Relaxed structures: Im-3m Li(110) on I41md NbP(101)

12 cells of Li(110) on 5 of NbP(101), with [001] along [1-5-1]; the film is strained by −1.3% and −2.0% in the plane and +1.1% along its normal. The learned potential PET-MAD placed the film on the substrate, for up to three pairs of terminations. DFT then relaxed up to 6 Å on each side of the interface, with the rest of the substrate held and the rest of the film rigid, and the same atoms of each slab alone.

The interface (Li60Nb40P40), relaxed in r2SCAN+rVV10:
140
Lattice="-8.3358 -5.9381 0 8.3358 -5.9381 0 0 0 35.84" pbc="T T F"
Nb -6.669 -6.092 6.683
Nb -3.335 -6.092 6.683
Nb 0 -6.092 6.683
Nb 3.334 -6.092 6.683
Nb 6.668 -6.092 6.683
Nb 0.003 -9.603 7.372
Nb -4.998 -3.665 7.372
Nb -1.664 -3.665 7.372
Nb 1.67 -3.665 7.372
Nb 5.004 -3.665 7.372
P -5 -7.694 7.638
P -1.666 -7.694 7.638
P 1.668 -7.694 7.638
P 5.003 -7.694 7.638
P 0.001 -1.756 7.638
P -6.668 -4.901 8.73
P -3.333 -4.901 8.73
P 0.001 -4.901 8.73
P 3.335 -4.901 8.73
P 6.669 -4.901 8.73
Nb -3.333 -7.252 9.633
Nb 0.001 -7.252 9.633
Nb 3.336 -7.252 9.633
Nb -1.666 -1.313 9.633
Nb 1.668 -1.313 9.633
Nb 0.002 -10.429 10.531
Nb -5 -4.49 10.531
Nb -1.665 -4.49 10.531
Nb 1.669 -4.49 10.531
Nb 5.003 -4.49 10.531
P -1.668 -8.581 11.007
P 1.667 -8.581 11.007
P -3.335 -2.643 11.007
P 0 -2.643 11.007
P 3.334 -2.643 11.007
P -6.669 -5.908 11.818
P -3.334 -5.908 11.818
P 0 -5.908 11.818
P 3.334 -5.908 11.818
P 6.669 -5.908 11.818
Nb -3.334 -8.206 12.883
Nb 0 -8.206 12.883
Nb 3.334 -8.206 12.883
Nb -1.667 -2.268 12.883
Nb 1.667 -2.268 12.883
Nb -0.002 -11.401 13.689
Nb -5.005 -5.461 13.684
Nb -1.663 -5.462 13.685
Nb 1.672 -5.464 13.69
Nb 5.002 -5.463 13.69
P -1.664 -9.565 14.241
P 1.657 -9.568 14.243
P -3.335 -3.628 14.232
P 0.012 -3.63 14.239
P 3.334 -3.629 14.24
P -6.675 -6.839 14.992
P -3.333 -6.85 14.971
P 0.01 -6.837 14.995
P 3.338 -6.84 14.998
P 6.665 -6.839 14.995
Nb -3.335 -9.111 16.127
Nb -0.006 -9.083 16.146
Nb 3.319 -9.094 16.116
Nb -1.651 -3.158 16.105
Nb 1.681 -3.147 16.14
Nb -4.997 -6.325 16.801
Nb -1.672 -6.327 16.802
Nb 1.669 -6.385 16.865
Nb 5.001 -6.41 16.866
Nb 0.007 -0.451 16.858
P -3.335 -4.548 17.337
P -1.665 -10.546 17.371
P 3.336 -4.604 17.397
P 1.641 -10.482 17.472
P 0.031 -4.539 17.46
P -3.341 -7.657 18.169
P -0.095 -7.587 18.234
P -1.665 -1.804 18.246
P 1.773 -1.666 18.229
P 3.339 -7.75 18.276
Li -1.805 -4.101 19.049
Li -4.841 -4.079 19.092
Li -1.713 -9.098 19.227
Li 3.362 -3.183 19.301
Li 1.382 -8.808 19.461
Li 3.502 -5.781 19.539
Li 6.522 -5.748 19.51
Li 0.237 -2.8 19.461
Li -7.357 -5.723 19.586
Li 0.691 -5.674 19.581
Li -4.767 -6.597 19.782
Li -1.893 -6.623 19.801
Li 5.11 -7.997 20.16
Li 2.772 -7.752 21.943
Li -0.573 -9.87 22.032
Li -3.338 -8.299 22.016
Li -3.357 -5.067 22
Li 2.001 -1.755 22.006
Li 4.971 -5.338 22.138
Li -6.176 -4.768 22.13
Li 2.165 -4.68 22.136
Li -0.679 -3.962 22.061
Li -0.811 -0.918 22.102
Li -0.273 -6.897 22.166
Li 0.813 -8.623 24.589
Li -1.966 -7.634 24.589
Li -4.744 -6.644 24.589
Li 3.591 -6.644 24.589
Li -7.523 -5.654 24.589
Li 0.813 -5.654 24.589
Li -1.966 -4.665 24.589
Li 6.37 -4.665 24.589
Li -4.744 -3.675 24.589
Li 3.591 -3.675 24.589
Li 0.813 -2.685 24.589
Li -1.966 -1.696 24.589
Li -0.57 -9.618 27.022
Li -3.348 -8.629 27.022
Li 2.209 -7.639 27.022
Li -0.57 -6.649 27.022
Li -3.348 -5.659 27.022
Li 4.988 -5.659 27.022
Li -6.127 -4.67 27.022
Li 2.209 -4.67 27.022
Li -0.57 -3.68 27.022
Li -3.348 -2.69 27.022
Li 2.209 -1.701 27.022
Li -0.57 -0.711 27.022
Li 0.814 -8.622 29.402
Li -1.965 -7.633 29.402
Li -4.743 -6.643 29.402
Li 3.592 -6.643 29.402
Li -7.522 -5.653 29.402
Li 0.814 -5.653 29.402
Li -1.965 -4.663 29.402
Li 6.371 -4.663 29.402
Li -4.743 -3.674 29.402
Li 3.592 -3.674 29.402
Li 0.814 -2.684 29.402
Li -1.965 -1.694 29.402

The strained slab of Im-3m Li(110) alone (Li60), relaxed in r2SCAN+rVV10:
60
Lattice="-8.3358 -5.9381 0 8.3358 -5.9381 0 0 0 23.04" pbc="T T F"
Li 0.83 -8.597 6.71
Li -1.948 -7.607 6.71
Li -4.727 -6.618 6.71
Li 3.609 -6.618 6.71
Li -7.505 -5.628 6.71
Li 0.83 -5.628 6.71
Li -1.948 -4.638 6.71
Li 6.388 -4.638 6.71
Li -4.727 -3.649 6.71
Li 3.609 -3.649 6.71
Li 0.831 -2.659 6.71
Li -1.948 -1.669 6.71
Li -0.554 -9.591 9.088
Li -3.333 -8.601 9.088
Li 2.224 -7.612 9.088
Li -0.554 -6.622 9.088
Li -3.333 -5.632 9.088
Li 5.003 -5.632 9.088
Li -6.111 -4.643 9.088
Li 2.224 -4.643 9.088
Li -0.554 -3.653 9.088
Li -3.333 -2.663 9.088
Li 2.224 -1.674 9.088
Li -0.554 -0.684 9.088
Li 0.83 -8.6 11.517
Li -1.948 -7.61 11.517
Li -4.727 -6.621 11.517
Li 3.609 -6.621 11.517
Li -7.505 -5.631 11.517
Li 0.83 -5.631 11.517
Li -1.948 -4.641 11.517
Li 6.388 -4.641 11.517
Li -4.727 -3.652 11.517
Li 3.609 -3.652 11.517
Li 0.83 -2.662 11.517
Li -1.948 -1.672 11.517
Li -0.552 -9.595 13.95
Li -3.331 -8.605 13.95
Li 2.226 -7.615 13.95
Li -0.552 -6.626 13.95
Li -3.331 -5.636 13.95
Li 5.005 -5.636 13.95
Li -6.109 -4.646 13.95
Li 2.227 -4.646 13.95
Li -0.552 -3.656 13.95
Li -3.331 -2.667 13.95
Li 2.226 -1.677 13.95
Li -0.552 -0.688 13.95
Li 0.831 -8.599 16.33
Li -1.947 -7.609 16.33
Li -4.726 -6.619 16.33
Li 3.61 -6.619 16.33
Li -7.504 -5.63 16.33
Li 0.831 -5.63 16.33
Li -1.947 -4.64 16.33
Li 6.388 -4.64 16.33
Li -4.726 -3.65 16.33
Li 3.61 -3.65 16.33
Li 0.831 -2.66 16.33
Li -1.947 -1.671 16.33

The interface (Li60Nb40P40), relaxed in r2SCAN+rVV10:
140
Lattice="-8.3358 -5.9381 0 8.3358 -5.9381 0 0 0 38.4" pbc="T T F"
P -1.679 -10.108 7.515
P 1.655 -10.108 7.515
P -3.346 -4.17 7.515
P -0.012 -4.17 7.515
P 3.323 -4.17 7.515
Nb -6.665 -6.245 8.719
Nb -3.331 -6.245 8.719
Nb 0.003 -6.245 8.719
Nb 3.337 -6.245 8.719
Nb 6.672 -6.245 8.719
Nb 0 -9.576 9.364
Nb -5.002 -3.638 9.364
Nb -1.667 -3.638 9.364
Nb 1.667 -3.638 9.364
Nb 5.002 -3.638 9.364
P -5 -7.706 9.867
P -1.666 -7.706 9.867
P 1.669 -7.706 9.867
P 5.003 -7.706 9.867
P 0.002 -1.768 9.867
P -6.67 -4.957 10.751
P -3.336 -4.957 10.751
P -0.001 -4.957 10.751
P 3.333 -4.957 10.751
P 6.667 -4.957 10.751
Nb -3.333 -7.276 11.781
Nb 0.001 -7.276 11.781
Nb 3.336 -7.276 11.781
Nb -1.666 -1.338 11.781
Nb 1.668 -1.338 11.781
Nb 0.002 -10.465 12.593
Nb -5 -4.527 12.593
Nb -1.665 -4.527 12.593
Nb 1.669 -4.527 12.593
Nb 5.003 -4.527 12.593
P -1.667 -8.643 13.117
P 1.667 -8.643 13.117
P -3.334 -2.705 13.117
P 0 -2.705 13.117
P 3.334 -2.705 13.117
P -6.669 -5.908 13.918
P -3.334 -5.908 13.918
P 0 -5.908 13.918
P 3.334 -5.908 13.918
P 6.669 -5.908 13.918
Nb -3.329 -8.202 14.986
Nb -0.002 -8.202 14.986
Nb 3.336 -8.205 14.988
Nb -1.665 -2.26 14.996
Nb 1.67 -2.268 14.986
Nb -0.001 -11.414 15.784
Nb -4.997 -5.475 15.782
Nb -1.664 -5.475 15.783
Nb 1.668 -5.474 15.782
Nb 5.004 -5.474 15.783
P -1.667 -9.581 16.332
P 1.659 -9.579 16.324
P -3.327 -3.636 16.334
P 0 -3.634 16.336
P 3.348 -3.642 16.325
P -6.658 -6.863 17.109
P -3.321 -6.87 17.12
P 0 -6.868 17.122
P 3.332 -6.855 17.114
P 6.667 -6.835 17.137
Nb -3.325 -9.143 18.195
Nb -0.013 -9.143 18.189
Nb 3.322 -9.124 18.157
Nb -1.663 -3.162 18.197
Nb 1.695 -3.193 18.162
Nb -4.992 -6.299 18.83
Nb -1.66 -6.25 18.842
Nb 1.67 -6.285 18.835
Nb 4.967 -6.348 18.881
Nb 0.04 -0.394 18.857
P -1.678 -10.534 19.604
P 1.666 -10.466 19.571
P -3.349 -4.523 19.568
P 0.02 -4.511 19.567
P 3.357 -4.532 19.624
Li -1.678 -8.321 20.686
Li 1.601 -8.406 20.79
Li 3.416 -2.458 20.785
Li 4.381 -8.572 20.936
Li 0.628 -2.564 20.901
Li 6.687 -6.801 21.231
Li -1.664 -3.988 21.247
Li -0.057 -10.371 21.32
Li 0.094 -6.141 21.448
Li 3.16 -6.144 21.433
Li -3.362 -6.133 21.466
Li -6.406 -6.04 21.453
Li 5.149 -4.469 21.57
Li 2.206 -4.092 23.518
Li -0.782 -8.564 23.621
Li 1.905 -9.902 23.674
Li -3.59 -7.898 23.699
Li 4.797 -7.309 23.68
Li 1.836 -7.089 23.826
Li 7.491 -5.621 23.843
Li -3.608 -4.465 23.786
Li -0.73 -2.696 23.76
Li -6.377 -7.028 23.892
Li -0.962 -5.655 23.929
Li 0.548 -10.682 26.262
Li -2.231 -9.693 26.262
Li 3.326 -8.703 26.262
Li 0.547 -7.713 26.262
Li -2.231 -6.724 26.262
Li 6.105 -6.724 26.262
Li -5.01 -5.734 26.262
Li 3.326 -5.734 26.262
Li 0.547 -4.744 26.262
Li -2.231 -3.755 26.262
Li 3.326 -2.765 26.262
Li 0.547 -1.775 26.262
Li 1.944 -9.698 28.695
Li -0.835 -8.708 28.695
Li -3.614 -7.718 28.695
Li 4.722 -7.718 28.695
Li -6.392 -6.729 28.695
Li 1.944 -6.729 28.695
Li -0.835 -5.739 28.695
Li 7.501 -5.739 28.695
Li -3.614 -4.749 28.695
Li 4.722 -4.749 28.695
Li 1.944 -3.76 28.695
Li -0.835 -2.77 28.695
Li 0.549 -10.681 31.075
Li -2.23 -9.691 31.075
Li 3.327 -8.702 31.075
Li 0.549 -7.712 31.075
Li -2.23 -6.722 31.075
Li 6.106 -6.722 31.075
Li -5.009 -5.733 31.075
Li 3.327 -5.733 31.075
Li 0.549 -4.743 31.075
Li -2.23 -3.753 31.075
Li 3.327 -2.764 31.075
Li 0.549 -1.774 31.075
